Relaxed structures from a DFT study of the step F* + H* → HF (earlier: HF dissociates at a bond to H) on bare Mo(110)

They can include metastable forms, forms that only their symmetry keeps from distorting, and reference structures, such as a clean host or a free molecule. Many lattices were held, and may come from another functional. Learned potentials proposed many of the starting structures, and made any amorphous part.

A slab (1 F, 1 H and 64 Mo atoms), relaxed in r2SCAN+rVV10 with the first 32 atoms held:
66
Lattice="10.8912 0 0 -3.6304 10.2683 0 0 0 18" pbc="T T F"
Mo 0.908 1.284 4.75
Mo 3.63 1.284 4.75
Mo 6.353 1.284 4.75
Mo 9.076 1.284 4.75
Mo 0 3.851 4.75
Mo 2.723 3.851 4.75
Mo 5.446 3.851 4.75
Mo 8.168 3.851 4.75
Mo -0.908 6.418 4.75
Mo 1.815 6.418 4.75
Mo 4.538 6.418 4.75
Mo 7.261 6.418 4.75
Mo -1.815 8.985 4.75
Mo 0.908 8.985 4.75
Mo 3.63 8.985 4.75
Mo 6.353 8.985 4.75
Mo 0 0 6.973
Mo 2.723 0 6.973
Mo 5.446 0 6.973
Mo 8.168 0 6.973
Mo -0.908 2.567 6.973
Mo 1.815 2.567 6.973
Mo 4.538 2.567 6.973
Mo 7.261 2.567 6.973
Mo -1.815 5.134 6.973
Mo 0.908 5.134 6.973
Mo 3.63 5.134 6.973
Mo 6.353 5.134 6.973
Mo -2.723 7.701 6.973
Mo 0 7.701 6.973
Mo 2.723 7.701 6.973
Mo 5.446 7.701 6.973
Mo 0.91 1.287 9.208
Mo 3.637 1.273 9.205
Mo 6.357 1.279 9.198
Mo 9.079 1.284 9.192
Mo -0.002 3.859 9.194
Mo 2.73 3.852 9.221
Mo 5.453 3.851 9.221
Mo 8.171 3.852 9.199
Mo -0.909 6.418 9.202
Mo 1.808 6.42 9.183
Mo 4.543 6.409 9.217
Mo 7.271 6.415 9.2
Mo -1.816 8.98 9.203
Mo 0.907 8.981 9.2
Mo 3.627 8.979 9.195
Mo 6.354 8.981 9.206
Mo 0.008 0 11.32
Mo 5.467 0.013 11.319
Mo 7.333 2.506 11.325
Mo -0.902 2.568 11.327
Mo 1.772 2.574 11.324
Mo 0.931 5.121 11.328
Mo 9.034 5.134 11.322
Mo 3.544 5.196 11.348
Mo -2.714 7.707 11.323
Mo 0.011 7.706 11.314
Mo 2.744 7.679 11.325
Mo 5.456 7.719 11.309
Mo -0.889 10.263 11.35
Mo 4.543 10.261 11.331
Mo 4.6 2.507 11.38
Mo 6.397 5.095 11.357
H 3.073 1.674 12.441
F 4.831 4.317 12.807

A slab (1 F, 1 H and 64 Mo atoms), relaxed in rev-vdW-DF2 with the first 32 atoms held:
66
Lattice="10.8912 0 0 -3.6304 10.2683 0 0 0 18" pbc="T T F"
Mo 0.908 1.284 4.75
Mo 3.63 1.284 4.75
Mo 6.353 1.284 4.75
Mo 9.076 1.284 4.75
Mo 0 3.851 4.75
Mo 2.723 3.851 4.75
Mo 5.446 3.851 4.75
Mo 8.168 3.851 4.75
Mo -0.908 6.418 4.75
Mo 1.815 6.418 4.75
Mo 4.538 6.418 4.75
Mo 7.261 6.418 4.75
Mo -1.815 8.985 4.75
Mo 0.908 8.985 4.75
Mo 3.63 8.985 4.75
Mo 6.353 8.985 4.75
Mo 0 0 6.973
Mo 2.723 0 6.973
Mo 5.446 0 6.973
Mo 8.168 0 6.973
Mo -0.908 2.567 6.973
Mo 1.815 2.567 6.973
Mo 4.538 2.567 6.973
Mo 7.261 2.567 6.973
Mo -1.815 5.134 6.973
Mo 0.908 5.134 6.973
Mo 3.63 5.134 6.973
Mo 6.353 5.134 6.973
Mo -2.723 7.701 6.973
Mo 0 7.701 6.973
Mo 2.723 7.701 6.973
Mo 5.446 7.701 6.973
Mo 0.91 1.288 9.202
Mo 3.637 1.274 9.2
Mo 6.356 1.28 9.192
Mo 9.079 1.283 9.186
Mo -0.002 3.858 9.189
Mo 2.731 3.851 9.215
Mo 5.451 3.852 9.214
Mo 8.17 3.853 9.193
Mo -0.909 6.418 9.196
Mo 1.81 6.419 9.179
Mo 4.544 6.409 9.211
Mo 7.271 6.415 9.194
Mo -1.816 8.979 9.196
Mo 0.906 8.982 9.195
Mo 3.628 8.98 9.191
Mo 6.355 8.981 9.2
Mo 0.006 0 11.313
Mo 5.468 0.009 11.312
Mo 7.331 2.508 11.315
Mo -0.904 2.567 11.322
Mo 1.772 2.574 11.316
Mo 0.926 5.123 11.321
Mo 6.394 5.093 11.348
Mo 9.039 5.134 11.315
Mo 3.546 5.195 11.341
Mo -2.714 7.708 11.317
Mo 0.013 7.704 11.308
Mo 2.742 7.682 11.32
Mo 5.459 7.717 11.302
Mo -0.89 10.261 11.343
Mo 4.544 10.261 11.325
Mo 4.599 2.512 11.37
H 3.07 1.672 12.444
F 4.823 4.333 12.828

A slab (1 F, 1 H and 64 Mo atoms), relaxed in PBEsol with the first 32 atoms held:
66
Lattice="10.8912 0 0 -3.6304 10.2683 0 0 0 18" pbc="T T F"
Mo 0.908 1.284 4.75
Mo 3.63 1.284 4.75
Mo 6.353 1.284 4.75
Mo 9.076 1.284 4.75
Mo 0 3.851 4.75
Mo 2.723 3.851 4.75
Mo 5.446 3.851 4.75
Mo 8.168 3.851 4.75
Mo -0.908 6.418 4.75
Mo 1.815 6.418 4.75
Mo 4.538 6.418 4.75
Mo 7.261 6.418 4.75
Mo -1.815 8.985 4.75
Mo 0.908 8.985 4.75
Mo 3.63 8.985 4.75
Mo 6.353 8.985 4.75
Mo 0 0 6.973
Mo 2.723 0 6.973
Mo 5.446 0 6.973
Mo 8.168 0 6.973
Mo -0.908 2.567 6.973
Mo 1.815 2.567 6.973
Mo 4.538 2.567 6.973
Mo 7.261 2.567 6.973
Mo -1.815 5.134 6.973
Mo 0.908 5.134 6.973
Mo 3.63 5.134 6.973
Mo 6.353 5.134 6.973
Mo -2.723 7.701 6.973
Mo 0 7.701 6.973
Mo 2.723 7.701 6.973
Mo 5.446 7.701 6.973
Mo 0.91 1.287 9.179
Mo 3.637 1.274 9.175
Mo 6.356 1.279 9.169
Mo 9.079 1.283 9.163
Mo -0.001 3.858 9.167
Mo 2.731 3.851 9.191
Mo 5.452 3.852 9.189
Mo 8.171 3.853 9.17
Mo -0.908 6.418 9.174
Mo 1.81 6.419 9.156
Mo 4.544 6.409 9.188
Mo 7.271 6.415 9.171
Mo -1.816 8.979 9.173
Mo 0.907 8.982 9.172
Mo 3.628 8.98 9.168
Mo 6.355 8.981 9.177
Mo 5.458 7.721 11.25
Mo 0.005 0.001 11.26
Mo 5.467 0.011 11.26
Mo 4.598 2.515 11.315
Mo 7.332 2.507 11.263
Mo -0.906 2.567 11.268
Mo 1.772 2.572 11.264
Mo 0.928 5.124 11.266
Mo 6.393 5.091 11.293
Mo 9.038 5.133 11.262
Mo 3.551 5.192 11.288
Mo -2.714 7.708 11.263
Mo 0.014 7.703 11.255
Mo 2.742 7.681 11.265
Mo -0.89 10.262 11.287
Mo 4.542 10.263 11.271
H 3.081 1.665 12.36
F 4.824 4.33 12.749
